Relaxed point defects in RuGaO4 (Cmmm)

Each is one defect in a periodic cell, named by the atoms that it adds and removes. Nearby atoms may have rearranged, and its site needn't be the most stable one. Unless it was free, the lattice is the bulk crystal's, which may come from another functional.

One O vacancy (Ga16O63Ru16, net moment 0.2 μB), relaxed in r2SCAN:
95
Lattice="6.3554 -6.6323 -5.9307 6.3554 -6.6323 5.9307 0 -13.2646 -23.7228" pbc="T T T"
Ru 6.376 -19.897 -26.655
O 6.372 -18.598 -25.213
Ru 6.365 -19.897 -23.723
O 8.287 -19.897 -23.723
Ru 3.171 -16.561 -23.723
O 5.098 -16.565 -23.723
O 9.517 -21.935 -22.251
O 6.372 -18.598 -22.233
Ga 6.346 -16.57 -22.238
O 3.144 -15.252 -22.243
O 11.451 -23.21 -20.762
Ru 6.376 -19.897 -20.79
O 5.096 -16.577 -20.753
O 1.961 -13.265 -20.776
O 8.317 -19.897 -20.738
Ga 9.702 -19.897 -19.417
O 9.5 -21.884 -19.271
Ga 6.348 -16.582 -19.271
O 3.162 -15.302 -19.263
O 6.389 -14.561 -19.267
O 6.405 -18.633 -19.229
Ga 3.178 -13.265 -19.24
O 5.098 -16.596 -17.792
O 7.603 -16.586 -17.792
O 4.45 -13.265 -17.792
O 6.405 -18.633 -16.356
O 9.5 -17.91 -16.313
Ga 6.348 -16.582 -16.313
O 6.389 -14.561 -16.318
Ga 3.178 -13.265 -16.345
O 3.162 -11.227 -16.321
Ga 9.702 -19.897 -16.167
O 4.473 -13.265 -14.93
Ru 6.39 -13.265 -14.871
O 7.595 -16.579 -14.83
Ru 9.521 -16.584 -14.828
Ru 3.165 -9.952 -14.826
O 1.239 -9.947 -14.824
O 10.829 -19.897 -14.723
O 9.517 -17.859 -13.333
Ga 6.346 -16.57 -13.346
O 6.322 -14.532 -13.345
O 6.322 -11.997 -13.345
O 3.144 -11.277 -13.341
O 7.594 -16.559 -11.861
Ru 9.519 -16.576 -11.861
O 4.26 -13.265 -11.861
Ru 6.341 -13.265 -11.861
O 8.254 -13.265 -11.861
Ru 3.171 -9.968 -11.861
O 5.098 -9.965 -11.861
O 9.524 -15.287 -10.367
O 6.322 -14.532 -10.378
O 6.322 -11.997 -10.378
Ga 6.346 -9.959 -10.377
O 3.182 -8.678 -10.385
O 11.451 -16.584 -8.9
Ru 6.39 -13.265 -8.852
O 8.3 -13.265 -8.866
O 5.096 -9.952 -8.892
O 1.944 -6.632 -8.926
Ga 3.123 -6.632 -7.458
O 9.538 -15.311 -7.407
Ga 9.562 -13.265 -7.4
O 6.389 -11.968 -7.405
Ga 6.348 -9.947 -7.41
O 3.168 -8.655 -7.425
O 6.405 -7.896 -7.367
Ru 6.38 -13.265 -5.931
O 8.307 -13.265 -5.931
O 5.098 -9.933 -5.931
O 7.603 -9.944 -5.931
O 4.337 -6.632 -5.931
Ru 6.165 -6.632 -5.931
Ga 9.562 -13.265 -4.461
O 6.389 -11.968 -4.456
O 9.538 -11.218 -4.455
Ga 6.348 -9.947 -4.452
O 6.405 -7.896 -4.494
Ga 3.123 -6.632 -4.404
O 3.168 -4.61 -4.436
O 10.805 -13.265 -2.958
O 7.595 -9.95 -2.968
Ru 9.521 -9.945 -2.967
O 4.45 -6.632 -2.973
O 1.239 -3.318 -2.962
Ru 3.165 -3.313 -2.964
O 9.524 -11.242 -1.495
Ga 6.346 -9.959 -1.485
O 6.372 -7.931 -1.49
O 3.182 -4.586 -1.476
O 7.594 -9.97 0
Ru 9.519 -9.953 0
O 4.448 -6.632 0
O 6.372 -7.931 1.49
